Relaxed structures from a DFT study of these cases:
- (cyclopentadienyl)tris(dimethylamido)hafnium adsorbed on a full inhibitor layer of pivalic acid (bound by tBuCOOH + NH2* → C5H9O2* + NH3; 3.4 per nm²) on amorphous Si3N4 with 4.3 NH2 and 4.3 NH per nm²
- the reaction [C5H9O2]* + HfCp(NMe2)3 → NMe2* + [C5H9O2]Hf(C5H5)(NMe2)2 (HfCp(NMe2)3 = (cyclopentadienyl)tris(dimethylamido)hafnium) at a full inhibitor layer of pivalic acid (bound by tBuCOOH + NH2* → C5H9O2* + NH3; 3.4 per nm²) on amorphous Si3N4 with 4.3 NH2 and 4.3 NH per nm²
- the reaction N-H* + HfCp(NMe2)3 → N-Hf(C5H5)(NMe2)2* + HNMe2 (HfCp(NMe2)3 = (cyclopentadienyl)tris(dimethylamido)hafnium) at a full inhibitor layer of pivalic acid (bound by tBuCOOH + NH2* → C5H9O2* + NH3; 3.4 per nm²) on amorphous Si3N4 with 4.3 NH2 and 4.3 NH per nm²
- (cyclopentadienyl)tris(dimethylamido)hafnium adsorbed on a full inhibitor layer of pivalic acid (bound by tBuCOOH + NH2* → C5H9O2* + NH3; 3.4 per nm²), less one molecule per cell, on amorphous Si3N4 with 4.3 NH2 and 4.3 NH per nm²
- the reaction N-H* + HfCp(NMe2)3 → N-Hf(C5H5)(NMe2)2* + HNMe2 (HfCp(NMe2)3 = (cyclopentadienyl)tris(dimethylamido)hafnium) at a full inhibitor layer of pivalic acid (bound by tBuCOOH + NH2* → C5H9O2* + NH3; 3.4 per nm²), less one molecule per cell, on amorphous Si3N4 with 4.3 NH2 and 4.3 NH per nm²
- the reaction [C5H9O2]* + HfCp(NMe2)3 → NMe2* + [C5H9O2]Hf(C5H5)(NMe2)2 (HfCp(NMe2)3 = (cyclopentadienyl)tris(dimethylamido)hafnium) at a full inhibitor layer of pivalic acid (bound by tBuCOOH + NH2* → C5H9O2* + NH3; 3.4 per nm²), less one molecule per cell, on amorphous Si3N4 with 4.3 NH2 and 4.3 NH per nm²

They can include metastable forms and reference structures, such as a clean host or a free molecule. Learned potentials proposed many of the starting structures, and made any amorphous part.

A slab (C31H79HfN45O8Si31), relaxed in r2SCAN+rVV10 with the first 39 atoms held:
195
Lattice="10.7284 0 0 0.5929 10.8538 0 0 0 32.5" pbc="T T F"
H 2.188 4.547 6
H 5.754 2.33 6.18
H 10.494 4.261 6.169
H 3.997 7.335 6.398
H 6.981 8.052 6.418
H 3.483 2.948 6.589
H 6.258 10.457 6.727
H 5.228 4.859 6.786
Si 1.007 4.577 6.898
H 1.956 8.568 7.009
H 10.335 1.802 7.179
N 3.734 6.919 7.282
Si 5.192 1.868 7.478
N 3.711 2.662 7.536
N 8.811 6.255 7.483
H 2.967 10.382 7.474
N 5.474 0.144 7.553
H 8.732 0.884 7.606
H 11.187 8.916 7.608
N 0.959 6.191 7.706
Si 7.428 7.49 7.714
N 8.138 0.096 7.828
Si 4.791 5.75 7.882
Si 2.231 7.385 7.867
N 10.335 8.554 8.019
N 1.193 3.546 8.275
Si 10.277 6.88 8.401
N 3.258 10.443 8.433
Si 10.619 2.415 8.501
N 6.178 6.616 8.522
Si 6.697 0.455 8.707
N 6.376 2.136 8.839
Si 2.889 3.427 8.774
Si 9.291 9.658 8.783
Si 8.696 4.95 8.914
N 7.897 8.588 8.904
N 9.094 3.269 8.985
N 3.942 4.813 9.137
N 2.371 7.853 9.543
N 0.559 1.149 9.548
Si 2.278 0.804 9.611
Si 3.484 9.261 9.636
Si 7.488 3.033 9.839
N 9.785 5.975 9.789
N 7.274 4.743 9.894
N 3.083 2.281 10.015
N 4.987 8.642 10.011
Si 6.642 8.922 10.04
Si 6.419 6.2 10.217
N 7.114 10.534 10.338
N 9.659 10.558 10.28
Si 3.93 5.08 10.834
N 3.438 10.571 10.799
Si 10.539 0.277 10.872
Si 1.981 7.062 11.106
N 7.007 7.594 11.118
N 5.004 6.282 11.23
N 2.31 5.33 11.314
N 7.751 2.469 11.469
Si 10.024 5.759 11.451
Si 8.458 10.328 11.475
Si 3.661 2.456 11.644
Si 4.726 7.941 11.621
N 0.977 9.688 11.568
N 4.655 3.799 11.667
N 0.397 7.043 11.743
N 10.506 4.106 11.763
N 3.054 8.008 12.111
N 4.754 1.262 12.197
N 10.493 1.369 12.241
N 8.992 8.839 12.249
Si 9.42 2.772 12.272
Si 1.41 4.232 12.337
Si 4.387 10.706 12.251
Si 10.661 8.573 12.388
Si 6.465 1.684 12.511
N 8.732 6.047 12.546
Si 7.945 7.534 12.526
N 2.213 2.711 12.606
H 4.955 4.109 12.586
N 5.286 9.285 12.596
Si 2.156 9.365 12.797
N 7.44 0.35 12.867
Si 1.271 1.37 13.198
H 8.538 5.301 13.212
N 2.943 10.832 13.289
H 5.48 9.149 13.578
H 7.982 10.672 13.726
N 0.889 8.8 13.824
O 6.287 2.613 13.919
N 9.036 3.287 13.864
O 1.11 4.821 13.901
O 7.088 7.653 13.983
H 8.447 2.696 14.431
H 9.863 3.536 14.394
O 2.96 5.972 14.425
H 1.031 8.08 14.514
C 1.866 5.559 14.728
O 0.669 1.559 14.75
H 5.093 4.604 15.011
O 5.757 0.778 15.108
C 5.913 1.977 15.061
C 7.509 8.347 15.08
O 8.567 8.925 15.112
H 4.702 7.905 15.175
H 9.885 5.66 15.332
H 3.796 3.51 15.499
H 10.43 7.32 15.584
H 5.01 9.631 15.577
H 7.469 4.175 15.732
O 2.621 1.584 15.848
C 4.723 3.98 15.824
C 1.432 1.383 15.853
C 5.114 8.597 15.915
H 0.767 9.888 15.908
H 6.258 6.135 16.004
C 10.496 6.303 15.969
C 1.204 5.777 16.091
H 9.416 1.034 16.181
C 5.745 2.92 16.236
H 0.496 3.733 16.254
C 6.565 8.262 16.273
H 2.144 7.705 16.421
C 7.095 3.569 16.556
H 4.507 4.631 16.675
H 7.836 2.807 16.804
C 1.142 4.42 16.801
C 6.641 6.813 16.761
H 4.509 8.49 16.82
H 2.313 9.803 16.778
C 1.283 10.161 16.829
H 2.127 3.964 16.895
C 2.061 6.734 16.908
C 0.67 0.827 17.045
H 3.072 6.343 17.026
H 10.053 6.311 16.968
H 7.668 6.528 16.998
H 7.057 10.236 17.011
C 9.946 1.295 17.099
H 4.36 1.597 17.256
H 9.879 2.373 17.255
H 6.974 4.208 17.432
C 7.068 9.206 17.362
C 5.276 2.143 17.463
H 6.037 6.7 17.665
H 8.088 8.955 17.66
H 0.782 9.678 17.67
H 6.043 1.439 17.792
H 0.729 4.565 17.805
H 9.441 0.804 17.935
H 1.623 6.871 17.9
H 6.417 9.124 18.236
H 2.422 0.761 18.321
C 1.411 1.169 18.336
H 5.094 2.848 18.279
H 1.486 2.247 18.482
H 9.089 4.685 18.461
H 10.13 8.198 18.861
H 3.256 4.598 18.959
H 8.903 6.322 19.103
H 0.874 0.742 19.186
H 4.062 6.941 19.179
C 8.991 5.274 19.386
H 1.865 8.926 19.595
H 10.297 3.004 19.749
H 8.037 4.968 19.849
C 10.473 8.327 19.878
C 2.948 4.64 20.015
H 2.084 3.981 20.126
C 3.792 6.845 20.244
N 10.107 5.05 20.278
C 1.045 8.717 20.265
N 2.638 5.998 20.429
C 10.142 3.638 20.634
H 3.77 4.216 20.614
H 3.622 7.846 20.639
H 4.673 6.43 20.758
H 9.191 3.323 21.092
Hf 0.748 6.332 21.135
H 8.675 7.812 21.091
C 9.707 8.128 21.053
H 0.211 3.429 21.349
C 1.09 8.754 21.677
C 10.538 8.393 22.166
H 1.951 9.001 22.282
N 0.939 5.445 22.961
H 3.024 5.322 23.075
H 9.577 5.401 23.186
H 10.253 8.321 23.205
C 2.147 5.166 23.705
C 10.486 5.213 23.766
H 2.162 4.126 24.065
H 10.439 4.171 24.118
H 2.244 5.811 24.592
H 10.458 5.858 24.658

A slab (C31H79HfN45O8Si31), relaxed in r2SCAN+rVV10 with the first 39 atoms held:
195
Lattice="10.7284 0 0 0.5929 10.8538 0 0 0 32.5" pbc="T T F"
H 2.188 4.547 6
H 5.754 2.33 6.18
H 10.494 4.261 6.169
H 3.997 7.335 6.398
H 6.981 8.052 6.418
H 3.483 2.948 6.589
H 6.258 10.457 6.727
H 5.228 4.859 6.786
Si 1.007 4.577 6.898
H 1.956 8.568 7.009
H 10.335 1.802 7.179
N 3.734 6.919 7.282
Si 5.192 1.868 7.478
N 3.711 2.662 7.536
N 8.811 6.255 7.483
H 2.967 10.382 7.474
N 5.474 0.144 7.553
H 8.732 0.884 7.606
H 11.187 8.916 7.608
N 0.959 6.191 7.706
Si 7.428 7.49 7.714
N 8.138 0.096 7.828
Si 4.791 5.75 7.882
Si 2.231 7.385 7.867
N 10.335 8.554 8.019
N 1.193 3.546 8.275
Si 10.277 6.88 8.401
N 3.258 10.443 8.433
Si 10.619 2.415 8.501
N 6.178 6.616 8.522
Si 6.697 0.455 8.707
N 6.376 2.136 8.839
Si 2.889 3.427 8.774
Si 9.291 9.658 8.783
Si 8.696 4.95 8.914
N 7.897 8.588 8.904
N 9.094 3.269 8.985
N 3.942 4.813 9.137
N 2.371 7.853 9.543
N 0.558 1.148 9.547
Si 2.276 0.804 9.61
Si 3.483 9.261 9.636
Si 7.49 3.033 9.837
N 9.786 5.975 9.79
N 7.274 4.743 9.893
N 3.081 2.281 10.014
N 4.986 8.643 10.011
Si 6.642 8.922 10.04
Si 6.419 6.2 10.216
N 7.115 10.534 10.338
N 9.66 10.555 10.281
Si 3.929 5.081 10.834
N 3.435 10.571 10.799
Si 10.54 0.275 10.873
Si 1.979 7.063 11.108
N 7.007 7.594 11.117
N 5.004 6.282 11.23
N 2.309 5.33 11.316
N 7.754 2.466 11.464
Si 10.024 5.759 11.452
Si 8.458 10.327 11.476
Si 3.66 2.455 11.643
Si 4.725 7.941 11.621
N 0.977 9.686 11.573
N 4.653 3.798 11.664
N 0.397 7.043 11.749
N 10.506 4.105 11.766
N 3.054 8.009 12.112
N 4.754 1.26 12.192
N 10.495 1.368 12.24
Si 4.386 10.706 12.249
Si 9.421 2.769 12.27
Si 1.411 4.229 12.337
N 8.991 8.838 12.252
Si 10.659 8.574 12.394
Si 6.465 1.684 12.503
N 8.729 6.045 12.545
Si 7.942 7.533 12.528
N 2.214 2.707 12.609
H 4.962 4.105 12.581
N 5.288 9.285 12.594
Si 2.155 9.364 12.803
N 7.441 0.352 12.867
Si 1.271 1.367 13.202
H 8.532 5.299 13.209
N 2.944 10.831 13.292
H 5.472 9.147 13.577
H 7.979 10.673 13.725
N 0.886 8.804 13.832
O 6.287 2.629 13.899
N 9.037 3.276 13.866
O 1.12 4.81 13.905
O 7.085 7.651 13.981
H 8.465 2.668 14.431
H 9.869 3.519 14.39
O 2.938 6.011 14.432
H 1.025 8.083 14.521
C 1.852 5.575 14.728
O 0.656 1.552 14.75
C 5.892 2.002 15.036
H 5.059 4.622 14.956
O 5.725 0.804 15.085
H 4.684 7.872 15.144
C 7.483 8.371 15.072
O 8.536 8.96 15.105
H 9.885 5.616 15.247
H 3.76 3.521 15.437
H 10.358 7.291 15.546
H 4.943 9.611 15.522
H 7.436 4.191 15.682
C 4.681 4.001 15.769
C 1.385 1.373 15.875
O 2.575 1.564 15.902
C 10.446 6.269 15.917
C 5.072 8.585 15.876
H 6.302 6.156 16.031
H 0.867 9.8 16.028
H 9.363 0.828 16.08
C 1.169 5.796 16.08
C 5.708 2.952 16.201
H 0.512 3.735 16.294
C 6.528 8.297 16.256
H 2.1 7.741 16.363
C 7.046 3.622 16.526
H 4.452 4.659 16.61
H 7.783 2.875 16.825
C 1.143 4.453 16.818
C 6.637 6.864 16.784
H 4.463 8.48 16.777
H 2.138 4.022 16.928
H 9.963 6.25 16.896
C 1.984 6.796 16.892
H 6.956 10.304 16.938
C 9.834 1.223 16.982
H 9.714 2.307 17.004
H 2.361 9.878 16.993
C 1.308 10.168 16.955
C 0.581 0.841 17.055
H 2.985 6.41 17.091
H 7.667 6.624 17.063
H 4.354 1.578 17.198
C 6.994 9.285 17.321
C 5.231 2.176 17.427
H 6.902 4.305 17.365
H 8.014 9.068 17.634
H 6.017 6.748 17.676
H 6.019 1.518 17.8
H 0.726 4.611 17.817
H 1.488 6.994 17.844
H 0.789 9.707 17.799
H 9.309 0.814 17.851
H 4.973 2.887 18.216
H 6.338 9.209 18.191
H 2.264 1.067 18.407
C 1.203 1.313 18.369
H 1.092 2.389 18.506
H 9.735 8.192 18.593
H 9.18 4.483 18.667
H 4.292 5.171 19.11
H 10.123 6.549 19.105
H 0.698 0.817 19.201
H 4.697 7.596 19.286
H 6.911 3.293 19.409
C 9.902 7.55 19.472
C 8.896 4.248 19.683
H 10.807 7.932 19.975
H 8.26 9.581 20.015
C 7.694 3.62 20.073
C 4.648 5.115 20.153
H 5.003 4.101 20.336
C 5.131 7.432 20.285
N 5.676 6.092 20.422
N 8.761 7.546 20.361
H 5.901 8.193 20.434
H 3.767 5.28 20.794
C 8.527 8.901 20.838
C 9.65 4.514 20.853
H 10.614 5 20.895
H 4.33 7.617 21.018
Hf 7.616 5.986 21.073
H 9.43 9.312 21.316
C 7.695 3.503 21.481
H 7.724 8.924 21.577
C 8.908 4.051 21.966
H 6.905 3.081 22.087
H 9.207 4.117 23.001
N 7.299 6.676 22.966
H 5.235 6.356 23.103
H 9.346 7.098 23.198
C 6.079 6.626 23.74
C 8.428 7.052 23.792
H 5.861 7.6 24.204
H 8.28 8.044 24.244
H 6.139 5.89 24.558
H 8.593 6.342 24.618

A slab (C31H79HfN45O8Si31), relaxed in r2SCAN+rVV10 with the first 39 atoms held:
195
Lattice="10.7284 0 0 0.5929 10.8538 0 0 0 32.5" pbc="T T F"
H 2.188 4.547 6
H 5.754 2.33 6.18
H 10.494 4.261 6.169
H 3.997 7.335 6.398
H 6.981 8.052 6.418
H 3.483 2.948 6.589
H 6.258 10.457 6.727
H 5.228 4.859 6.786
Si 1.007 4.577 6.898
H 1.956 8.568 7.009
H 10.335 1.802 7.179
N 3.734 6.919 7.282
Si 5.192 1.868 7.478
N 3.711 2.662 7.536
N 8.811 6.255 7.483
H 2.967 10.382 7.474
N 5.474 0.144 7.553
H 8.732 0.884 7.606
H 11.187 8.916 7.608
N 0.959 6.191 7.706
Si 7.428 7.49 7.714
N 8.138 0.096 7.828
Si 4.791 5.75 7.882
Si 2.231 7.385 7.867
N 10.335 8.554 8.019
N 1.193 3.546 8.275
Si 10.277 6.88 8.401
N 3.258 10.443 8.433
Si 10.619 2.415 8.501
N 6.178 6.616 8.522
Si 6.697 0.455 8.707
N 6.376 2.136 8.839
Si 2.889 3.427 8.774
Si 9.291 9.658 8.783
Si 8.696 4.95 8.914
N 7.897 8.588 8.904
N 9.094 3.269 8.985
N 3.942 4.813 9.137
N 2.371 7.853 9.543
N 0.56 1.149 9.548
Si 2.278 0.804 9.611
Si 3.484 9.261 9.636
Si 7.488 3.033 9.839
N 9.785 5.975 9.789
N 7.274 4.743 9.893
N 3.084 2.281 10.015
N 4.987 8.641 10.012
Si 6.642 8.922 10.04
Si 6.419 6.199 10.216
N 7.114 10.534 10.337
N 9.659 10.559 10.28
Si 3.93 5.08 10.834
N 3.439 10.57 10.799
Si 10.539 0.278 10.873
Si 1.98 7.061 11.106
N 7.007 7.593 11.117
N 5.004 6.282 11.23
N 2.309 5.33 11.313
N 7.751 2.469 11.47
Si 10.025 5.759 11.451
Si 8.458 10.328 11.474
Si 3.661 2.456 11.644
Si 4.725 7.94 11.622
N 0.977 9.687 11.568
N 4.655 3.799 11.668
N 0.397 7.043 11.743
N 10.506 4.105 11.763
N 3.054 8.008 12.111
N 4.754 1.261 12.198
N 10.494 1.37 12.243
N 8.992 8.84 12.249
Si 9.421 2.773 12.273
Si 1.41 4.231 12.336
Si 4.387 10.706 12.251
Si 10.66 8.573 12.389
Si 6.465 1.684 12.513
N 8.732 6.046 12.545
Si 7.946 7.533 12.525
N 2.213 2.711 12.606
H 4.95 4.111 12.588
N 5.286 9.284 12.596
Si 2.156 9.365 12.797
N 7.441 0.35 12.867
Si 1.272 1.37 13.199
H 8.54 5.3 13.213
N 2.943 10.831 13.289
H 5.486 9.148 13.577
H 7.975 10.671 13.724
N 0.889 8.8 13.824
O 6.287 2.609 13.924
N 9.036 3.288 13.865
O 1.11 4.823 13.9
O 7.087 7.653 13.981
H 8.444 2.699 14.43
H 9.862 3.535 14.397
O 2.976 5.948 14.422
H 1.029 8.08 14.515
C 1.878 5.548 14.727
O 0.673 1.557 14.753
H 5.103 4.596 15.036
O 5.764 0.768 15.106
C 5.92 1.968 15.065
C 7.528 8.325 15.082
O 8.6 8.878 15.116
H 4.72 7.896 15.194
H 9.901 5.67 15.345
H 3.806 3.504 15.528
H 10.458 7.326 15.599
H 5.037 9.621 15.589
H 7.482 4.159 15.747
O 2.628 1.581 15.844
C 4.737 3.969 15.849
C 1.439 1.379 15.852
C 5.138 8.587 15.93
H 0.78 9.876 15.916
H 6.28 6.121 16.013
C 10.52 6.307 15.98
C 1.224 5.77 16.094
H 9.425 1.014 16.186
C 5.758 2.903 16.247
H 0.498 3.733 16.26
C 6.59 8.248 16.281
H 2.182 7.69 16.419
C 7.11 3.546 16.568
H 4.53 4.616 16.705
H 7.851 2.781 16.805
C 1.155 4.413 16.803
C 6.666 6.799 16.768
H 4.538 8.486 16.839
H 2.336 9.801 16.769
C 1.304 10.152 16.831
H 2.136 3.947 16.889
C 2.093 6.72 16.907
C 0.682 0.818 17.046
H 3.101 6.319 17.022
H 10.083 6.317 16.982
H 7.693 6.512 17.003
H 7.098 10.22 17.012
C 9.956 1.28 17.102
H 4.37 1.579 17.261
H 9.886 2.358 17.257
H 6.994 4.177 17.45
C 7.105 9.19 17.365
C 5.291 2.117 17.47
H 6.063 6.686 17.675
H 8.125 8.933 17.656
H 0.816 9.666 17.678
H 6.054 1.404 17.787
H 0.75 4.561 17.81
H 9.455 0.789 17.941
H 1.66 6.86 17.9
H 6.459 9.115 18.244
H 2.438 0.769 18.319
C 1.422 1.165 18.336
H 5.118 2.815 18.293
H 1.485 2.244 18.484
H 9.093 4.743 18.472
H 10.197 8.2 18.906
H 3.248 4.47 18.972
H 8.944 6.374 19.141
H 0.892 0.73 19.187
H 4.135 6.779 19.153
C 9.012 5.32 19.407
H 1.975 8.847 19.566
H 10.269 3.012 19.743
H 8.054 5.027 19.87
C 10.573 8.32 19.912
C 2.956 4.537 20.031
H 2.075 3.903 20.164
C 3.865 6.719 20.22
N 10.126 5.058 20.291
C 1.168 8.667 20.26
N 2.688 5.908 20.428
C 10.125 3.642 20.633
H 3.773 4.099 20.625
H 3.722 7.734 20.59
H 4.735 6.292 20.744
H 9.164 3.347 21.082
Hf 0.812 6.293 21.146
C 9.835 8.148 21.109
H 8.795 7.868 21.178
H 0.185 3.406 21.35
C 1.255 8.705 21.67
C 10.706 8.389 22.197
H 2.141 8.923 22.25
N 0.99 5.381 22.961
H 3.068 5.168 23.056
H 9.63 5.44 23.206
H 10.449 8.331 23.244
C 2.188 5.024 23.685
C 10.533 5.179 23.768
H 2.162 3.97 24.003
H 10.432 4.128 24.078
H 2.316 5.629 24.597
H 10.547 5.788 24.686

A slab (C20H56N42O8Si31), relaxed in r2SCAN+rVV10 with the first 39 atoms held:
157
Lattice="10.7284 0 0 0.5929 10.8538 0 0 0 27.5" pbc="T T F"
H 2.188 4.547 6
H 5.754 2.33 6.18
H 10.494 4.261 6.169
H 3.997 7.335 6.398
H 6.981 8.052 6.417
H 3.483 2.948 6.589
H 6.258 10.457 6.727
H 5.228 4.859 6.786
Si 1.007 4.577 6.898
H 1.956 8.568 7.009
H 10.335 1.802 7.178
N 3.734 6.919 7.282
Si 5.192 1.868 7.478
N 3.711 2.662 7.536
N 8.811 6.255 7.483
H 2.967 10.382 7.474
N 5.474 0.144 7.553
H 8.732 0.884 7.605
H 11.187 8.916 7.608
N 0.959 6.191 7.706
Si 7.428 7.49 7.714
N 8.138 0.096 7.828
Si 4.791 5.75 7.882
Si 2.231 7.385 7.867
N 10.335 8.554 8.019
N 1.193 3.546 8.275
Si 10.277 6.88 8.401
N 3.258 10.443 8.433
Si 10.619 2.415 8.501
N 6.178 6.616 8.522
Si 6.697 0.455 8.707
N 6.376 2.136 8.839
Si 2.889 3.427 8.774
Si 9.291 9.658 8.783
Si 8.696 4.95 8.914
N 7.897 8.588 8.904
N 9.094 3.269 8.985
N 3.942 4.813 9.137
N 2.371 7.853 9.543
N 0.558 1.149 9.548
Si 2.277 0.805 9.61
Si 3.484 9.261 9.637
Si 7.489 3.033 9.839
N 9.785 5.975 9.789
N 7.274 4.743 9.894
N 3.08 2.283 10.017
N 4.987 8.643 10.011
Si 6.642 8.923 10.04
Si 6.419 6.2 10.217
N 7.115 10.535 10.338
N 9.661 10.555 10.281
Si 3.93 5.079 10.835
N 3.435 10.572 10.799
Si 10.54 0.277 10.874
Si 1.983 7.061 11.108
N 7.004 7.595 11.12
N 5.004 6.281 11.229
N 2.311 5.329 11.317
N 7.752 2.468 11.468
Si 10.026 5.759 11.451
Si 8.46 10.327 11.475
Si 3.661 2.456 11.645
Si 4.73 7.941 11.621
N 0.979 9.688 11.572
N 4.655 3.798 11.666
N 0.399 7.043 11.745
N 10.51 4.105 11.764
N 3.057 8.008 12.111
N 4.755 1.26 12.195
N 10.496 1.37 12.243
N 8.993 8.838 12.25
Si 9.421 2.772 12.273
Si 1.412 4.231 12.341
Si 4.388 10.706 12.25
Si 10.662 8.573 12.391
Si 6.466 1.682 12.509
N 8.732 6.046 12.544
Si 7.944 7.533 12.528
N 2.216 2.711 12.614
H 4.957 4.107 12.585
N 5.289 9.285 12.595
Si 2.157 9.364 12.801
N 7.443 0.35 12.868
Si 1.274 1.367 13.204
H 8.543 5.299 13.211
N 2.945 10.831 13.291
H 5.471 9.149 13.58
H 7.986 10.671 13.726
N 0.889 8.799 13.829
O 6.287 2.617 13.914
N 9.032 3.292 13.861
O 1.112 4.82 13.906
O 7.085 7.646 13.983
H 8.413 2.724 14.418
H 9.856 3.519 14.405
O 2.951 5.986 14.439
H 1.031 8.072 14.512
C 1.859 5.563 14.736
O 0.665 1.552 14.754
H 5.046 4.596 15.008
O 5.738 0.782 15.092
C 5.902 1.981 15.052
C 7.494 8.356 15.076
O 8.547 8.944 15.105
H 4.681 7.94 15.16
H 9.877 5.645 15.319
H 3.767 3.476 15.49
H 5.008 9.667 15.546
H 10.406 7.31 15.579
H 7.419 4.211 15.713
C 4.686 3.963 15.818
C 1.395 1.348 15.875
O 2.587 1.522 15.903
C 5.097 8.635 15.893
H 6.214 6.159 16.005
C 10.476 6.292 15.962
H 0.771 9.815 15.986
H 9.368 0.945 16.089
C 1.188 5.78 16.096
C 5.728 2.92 16.227
H 0.507 3.726 16.255
C 6.542 8.284 16.264
H 2.158 7.699 16.392
C 7.07 3.589 16.536
H 4.457 4.607 16.67
H 7.826 2.835 16.757
C 1.135 4.424 16.808
C 6.589 6.839 16.764
H 4.488 8.547 16.797
H 2.123 3.981 16.925
C 2.033 6.751 16.912
H 2.28 9.808 16.929
C 1.241 10.144 16.914
C 9.856 1.265 17.012
H 10.022 6.299 16.958
H 7.607 6.543 17.029
H 7.063 10.255 16.985
C 0.586 0.818 17.051
H 9.778 2.349 17.1
H 3.028 6.345 17.093
H 4.374 1.565 17.249
C 7.052 9.229 17.349
H 6.958 4.215 17.423
C 5.276 2.134 17.455
H 5.962 6.743 17.654
H 8.063 8.961 17.658
H 6.059 1.447 17.783
H 0.698 4.566 17.8
H 0.714 9.686 17.755
H 9.317 0.82 17.852
H 1.55 6.946 17.872
H 6.391 9.171 18.217
H 5.078 2.834 18.271
H 2.289 0.902 18.393
C 1.25 1.232 18.364
H 1.232 2.313 18.502
H 0.716 0.772 19.197

A slab (C26H72HfN46O6Si31), relaxed in r2SCAN+rVV10 with the first 39 atoms held:
182
Lattice="10.7284 0 0 0.5929 10.8538 0 0 0 30" pbc="T T F"
H 2.188 4.547 6
H 5.754 2.33 6.18
H 10.494 4.261 6.169
H 3.997 7.335 6.398
H 6.981 8.052 6.418
H 3.483 2.948 6.589
H 6.258 10.457 6.727
H 5.228 4.859 6.786
Si 1.007 4.577 6.898
H 1.956 8.568 7.009
H 10.335 1.802 7.178
N 3.734 6.919 7.282
Si 5.192 1.868 7.478
N 3.711 2.662 7.536
N 8.811 6.255 7.483
H 2.967 10.382 7.474
N 5.474 0.144 7.553
H 8.732 0.884 7.606
H 11.187 8.916 7.608
N 0.959 6.191 7.706
Si 7.428 7.49 7.714
N 8.138 0.096 7.828
Si 4.791 5.75 7.882
Si 2.231 7.385 7.867
N 10.335 8.554 8.019
N 1.193 3.546 8.275
Si 10.277 6.88 8.401
N 3.258 10.443 8.433
Si 10.619 2.415 8.501
N 6.178 6.616 8.522
Si 6.697 0.455 8.707
N 6.376 2.136 8.839
Si 2.889 3.427 8.774
Si 9.291 9.658 8.783
Si 8.696 4.95 8.914
N 7.897 8.588 8.904
N 9.094 3.269 8.985
N 3.942 4.813 9.137
N 2.371 7.853 9.543
N 0.536 1.132 9.549
Si 2.259 0.793 9.613
Si 3.485 9.261 9.634
Si 7.498 3.029 9.844
N 9.812 5.947 9.786
N 7.275 4.742 9.891
N 3.07 2.258 9.994
N 4.977 8.632 10.027
Si 6.636 8.919 10.037
Si 6.418 6.196 10.213
N 7.095 10.532 10.341
N 9.635 10.522 10.319
Si 3.933 5.09 10.826
N 3.417 10.56 10.81
Si 10.517 0.274 10.885
Si 1.965 7.074 11.103
N 7.043 7.585 11.083
N 5.012 6.287 11.244
N 2.307 5.349 11.289
N 7.808 2.464 11.461
Si 10.047 5.754 11.453
Si 8.409 10.358 11.516
Si 3.675 2.446 11.608
N 4.674 3.773 11.552
Si 4.699 7.939 11.644
N 0.953 9.695 11.61
N 11.104 7.071 11.737
N 10.549 4.141 11.891
N 3.026 7.994 12.15
N 4.741 1.262 12.237
N 10.499 1.374 12.245
Si 9.436 2.772 12.293
Si 4.379 10.703 12.262
Si 1.483 4.252 12.368
Si 10.624 8.585 12.41
N 8.94 8.87 12.379
H 5.035 4.04 12.464
N 8.729 6.027 12.506
Si 7.928 7.505 12.504
Si 6.449 1.79 12.559
N 2.231 2.702 12.572
N 5.268 9.273 12.609
Si 2.129 9.363 12.835
N 7.386 0.404 12.906
Si 1.288 1.385 13.181
H 8.536 5.311 13.198
N 2.929 10.828 13.313
H 5.639 9.224 13.555
H 7.782 10.679 13.715
N 6.194 2.872 13.837
N 9.017 3.207 13.916
O 1.5 4.936 13.947
N 0.842 8.788 13.867
O 3.742 4.95 14.034
O 7.092 7.454 13.957
H 6.878 3.546 14.135
H 5.305 2.934 14.307
H 9.827 3.548 14.422
H 8.605 2.462 14.467
H 0.958 8.016 14.507
C 2.675 5.158 14.568
O 0.69 1.647 14.719
C 7.174 8.187 15.08
O 6.749 9.322 15.127
H 9.023 6.058 15.193
H 2.705 7.825 15.313
H 4.267 7.044 15.533
H 7.435 5.457 15.689
H 9.73 8.485 15.807
H 9.479 0.609 15.944
C 1.39 1.611 15.868
O 2.552 1.93 15.938
H 0.546 6.451 15.898
C 3.256 7.121 15.936
C 2.601 5.729 15.985
C 8.275 6.089 15.987
H 6.614 1.171 16.217
H 1.295 9.915 16.226
C 7.822 7.514 16.282
H 5.342 2.359 16.488
H 0.709 4.82 16.54
H 4.477 4.773 16.506
C 1.175 5.808 16.515
H 9.519 2.245 16.614
C 9.028 8.4 16.641
C 9.798 1.205 16.801
C 6.277 1.959 16.906
H 7.026 2.752 16.899
C 3.463 4.848 16.902
H 8.72 5.664 16.889
H 3.308 7.536 16.945
H 8.698 9.405 16.904
C 0.573 1.078 17.042
H 3.063 3.839 16.995
C 1.548 10.444 17.148
H 5.97 6.869 17.232
H 2.618 10.332 17.338
C 6.824 7.515 17.445
H 5.867 10.495 17.438
H 1.178 6.21 17.531
H 9.554 7.966 17.495
H 6.455 8.521 17.644
H 9.25 0.869 17.686
H 4.065 0.866 17.804
H 3.507 5.307 17.894
H 0.993 9.989 17.974
C 5.005 0.422 18.162
N 6.058 1.433 18.239
H 8.751 3.649 18.158
C 0.973 1.816 18.32
H 0.702 2.875 18.268
H 7.317 7.136 18.342
H 6.238 4.591 18.375
H 2.046 1.748 18.494
C 8.221 3.849 19.077
H 8.05 10.005 19.112
H 5.422 10.812 19.135
H 0.449 1.375 19.172
C 6.9 4.346 19.192
H 9.771 9.878 19.514
C 8.766 10.054 19.933
Hf 6.796 1.964 20.064
H 3.978 2.804 20.126
C 8.722 3.625 20.379
N 8.093 0.478 20.61
H 9.699 3.232 20.619
C 6.585 4.427 20.567
H 8.556 9.22 20.621
H 3.131 1.453 20.884
C 3.939 2.188 21.032
H 5.647 4.757 20.988
N 5.207 1.535 21.27
C 7.712 3.977 21.301
H 10.08 0.438 21.354
C 9.038 0.533 21.704
H 3.638 2.838 21.87
H 8.954 1.471 22.255
H 4.962 10.751 22.305
C 5.148 0.667 22.423
H 7.777 3.911 22.377
H 9.46 10.568 22.42
H 6.103 0.16 22.566
H 4.911 1.221 23.345
